Relaxed crystal structures

NbTe2 (P-6m2), relaxed in r2SCAN+rVV10:
{"group": "P-6m2", "cell": {"a": 3.709, "c": 27.707}, "sites": [["Nb", "1a", 0, 0, 0], ["Nb", "1d", "1/3", "2/3", 0.5], ["Nb", "2g", 0, 0, 0.249], ["Te", "2g", 0, 0, 0.4343], ["Te", "2h", "1/3", "2/3", 0.0656], ["Te", "2i", "2/3", "1/3", 0.1838], ["Te", "2i", "2/3", "1/3", 0.3149]]}

NbS2 (P-6m2), relaxed in r2SCAN+rVV10:
{"group": "P-6m2", "cell": {"a": 3.344, "c": 24.343}, "sites": [["Nb", "1a", 0, 0, 0], ["Nb", "1d", "1/3", "2/3", 0.5], ["Nb", "2g", 0, 0, 0.2484], ["S", "2g", 0, 0, 0.4359], ["S", "2h", "1/3", "2/3", 0.064], ["S", "2i", "2/3", "1/3", 0.1845], ["S", "2i", "2/3", "1/3", 0.3126]]}

TiSe2 (P-6m2), relaxed in r2SCAN+rVV10:
{"group": "P-6m2", "cell": {"a": 3.487, "c": 25.16}, "sites": [["Ti", "1a", 0, 0, 0], ["Ti", "1d", "1/3", "2/3", 0.5], ["Ti", "2g", 0, 0, 0.248], ["Se", "2g", 0, 0, 0.4365], ["Se", "2h", "1/3", "2/3", 0.0635], ["Se", "2i", "2/3", "1/3", 0.1848], ["Se", "2i", "2/3", "1/3", 0.3118]]}
